Relaxed structures: P-421c Pd4S(100) on P4/nmm SnO(001)

1 cell of Pd4S(100) on 2 of SnO(001), with [001] along [110]; the film is strained by +4.6% and −4.1% in the plane and +0.2% along its normal. The learned potential PET-MAD placed the film on the substrate, for up to three pairs of terminations. DFT then relaxed up to 6 Å on each side of the interface, with the rest of the substrate held and the rest of the film rigid, and the same atoms of each slab alone.

The interface (20 O, 20 Pd, 5 S and 20 Sn atoms), relaxed in r2SCAN+rVV10:
65
Lattice="3.7972 3.7972 0 -3.7972 3.7972 0 0 0 50.4" pbc="T T F"
Sn -0.005 1.901 7.548
Sn -0.005 5.698 7.548
O 1.893 1.902 8.71
O -0.006 3.801 8.71
O 3.792 3.801 8.71
O 1.893 5.699 8.71
Sn -1.903 3.8 9.862
Sn 1.894 3.801 9.862
Sn 0 1.899 12.454
Sn 0 5.696 12.454
O 0 0 13.605
O -1.899 1.899 13.605
O 1.899 1.899 13.605
O 0 3.797 13.605
Sn -1.899 3.797 14.757
Sn 1.899 3.797 14.757
Sn 0 1.899 17.224
Sn 0 5.696 17.224
O 0 0 18.376
O -1.899 1.899 18.376
O 1.899 1.899 18.376
O 0 3.797 18.376
Sn -1.899 3.797 19.528
Sn 1.899 3.797 19.528
Sn 0 1.899 21.995
Sn 0 5.696 21.995
O 0 0 23.147
O -1.899 1.899 23.147
O 1.899 1.899 23.147
O 0 3.797 23.147
Sn -1.899 3.797 24.298
Sn 1.899 3.797 24.298
Sn 0.021 1.875 26.867
Sn -0.038 5.68 26.874
O 0.001 3.77 27.936
O 1.889 5.685 27.952
O -1.915 5.672 28.099
O -0.019 7.573 28.086
Sn -1.905 3.727 29.16
Sn 1.898 3.821 29.209
Pd -0.092 4.279 30.987
Pd -1.543 1.871 31.209
Pd -2.829 4.267 31.564
Pd 2.419 2.898 31.679
S 0.307 2.476 32.688
Pd 0.704 4.838 33.463
Pd -1.558 3.286 33.901
Pd -0.373 0.668 34.045
Pd 1.91 2.234 34.4
S 0.395 6.306 35.25
Pd 0.144 3.986 35.993
Pd -1.427 1.752 36.413
Pd -2.657 4.321 36.592
Pd 2.697 2.763 37.048
S 0.381 2.514 37.778
Pd 0.638 4.84 38.543
Pd -1.559 3.292 38.99
Pd -0.362 0.69 39.109
Pd 1.815 2.323 39.595
S 0.43 6.335 40.354
Pd 0.078 4.211 41.299
Pd -1.389 1.863 41.526
Pd -2.7 4.356 41.696
Pd 2.569 2.931 42.084
S 0.441 2.478 42.799

The strained slab of P-421c Pd4S(100) alone (20 Pd and 5 S atoms), relaxed in r2SCAN+rVV10:
25
Lattice="3.7972 3.7972 0 -3.7972 3.7972 0 0 0 25.6" pbc="T T F"
Pd -0.553 4.007 6.881
Pd 1.807 5.255 7.318
Pd 2.031 2.569 7.489
Pd -3.242 3.89 7.751
S -0.072 2.243 8.118
Pd -0.038 5.144 9.256
Pd -1.624 2.999 9.785
Pd 2.605 3.893 10.045
Pd 0.954 1.786 10.118
S 0.339 6.286 11.169
Pd 0.111 3.988 11.794
Pd -1.445 1.719 12.284
Pd -2.676 4.288 12.464
Pd 2.678 2.73 12.92
S 0.362 2.482 13.649
Pd 0.619 4.807 14.415
Pd -1.577 3.259 14.861
Pd -0.381 0.657 14.98
Pd 1.797 2.29 15.467
S 0.411 6.303 16.225
Pd 0.059 4.178 17.17
Pd -1.408 1.83 17.398
Pd -2.719 4.323 17.567
Pd 2.55 2.898 17.955
S 0.423 2.446 18.671

The interface (20 O, 20 Pd, 5 S and 20 Sn atoms), relaxed in r2SCAN+rVV10:
65
Lattice="3.7972 3.7972 0 -3.7972 3.7972 0 0 0 48" pbc="T T F"
Sn -0.005 1.901 6.59
Sn -0.005 5.698 6.59
O 1.893 1.902 7.753
O -0.006 3.801 7.752
O 3.792 3.801 7.752
O 1.893 5.699 7.753
Sn -1.903 3.8 8.905
Sn 1.894 3.801 8.905
Sn 0 1.899 11.496
Sn 0 5.696 11.496
O 0 0 12.648
O -1.899 1.899 12.648
O 1.899 1.899 12.648
O 0 3.797 12.648
Sn -1.899 3.797 13.799
Sn 1.899 3.797 13.799
Sn 0 1.899 16.267
Sn 0 5.696 16.267
O 0 0 17.419
O -1.899 1.899 17.419
O 1.899 1.899 17.419
O 0 3.797 17.419
Sn -1.899 3.797 18.57
Sn 1.899 3.797 18.57
Sn 0 1.899 21.038
Sn 0 5.696 21.038
O 0 0 22.189
O -1.899 1.899 22.189
O 1.899 1.899 22.189
O 0 3.797 22.189
Sn -1.899 3.797 23.341
Sn 1.899 3.797 23.341
Sn 0.006 1.884 25.884
Sn 0.005 5.696 25.889
O 0.058 3.796 26.946
O -1.896 1.937 27.023
O 3.768 3.8 27.077
O -1.908 5.647 27.089
Sn -1.895 3.762 28.167
Sn 1.89 3.762 28.209
S -0.024 5.766 29.728
Pd -0.219 3.47 30.169
Pd 2.099 5.005 30.578
Pd -2.971 3.852 30.73
Pd 2.224 2.262 31.341
S 0.004 1.975 32.143
Pd 0.319 4.278 32.799
Pd -1.947 2.737 33.251
Pd 3.106 3.947 33.427
Pd 1.543 1.72 33.941
S 0.04 5.786 34.644
Pd -0.223 3.475 35.396
Pd 2.018 5.033 35.856
Pd -3.01 3.805 36.035
Pd -1.453 6.043 36.491
S 0.039 2.016 37.134
Pd -1.367 3.555 38.237
Pd 0.721 5.216 38.178
Pd 3.331 4.003 38.542
Pd 1.16 2.453 39.036
S 0.339 6.241 40.189
Pd -1.316 1.831 40.582
Pd -0.041 4.147 40.832
Pd -2.728 4.394 40.991
Pd 2.321 2.946 41.373

The strained slab of P-421c Pd4S(100) alone (20 Pd and 5 S atoms), relaxed in r2SCAN+rVV10:
25
Lattice="3.7972 3.7972 0 -3.7972 3.7972 0 0 0 25.6" pbc="T T F"
S 0.06 5.698 6.944
Pd -0.372 3.545 7.623
Pd 1.965 5.014 8.065
Pd -3.09 3.705 8.245
Pd 2.216 2.22 8.539
S 0.019 1.924 9.326
Pd 0.239 4.269 10.159
Pd -1.959 2.712 10.627
Pd 3.04 3.923 10.73
Pd 1.492 1.704 11.207
S 0.015 5.76 11.945
Pd -0.225 3.445 12.691
Pd 2.016 5.003 13.151
Pd -3.012 3.775 13.33
Pd -1.455 6.014 13.786
S 0.037 1.987 14.429
Pd -1.369 3.525 15.532
Pd 0.719 5.186 15.473
Pd 3.329 3.973 15.837
Pd 1.158 2.423 16.331
S 0.337 6.212 17.484
Pd -1.318 1.802 17.877
Pd -0.043 4.118 18.127
Pd -2.73 4.365 18.286
Pd 2.319 2.917 18.668
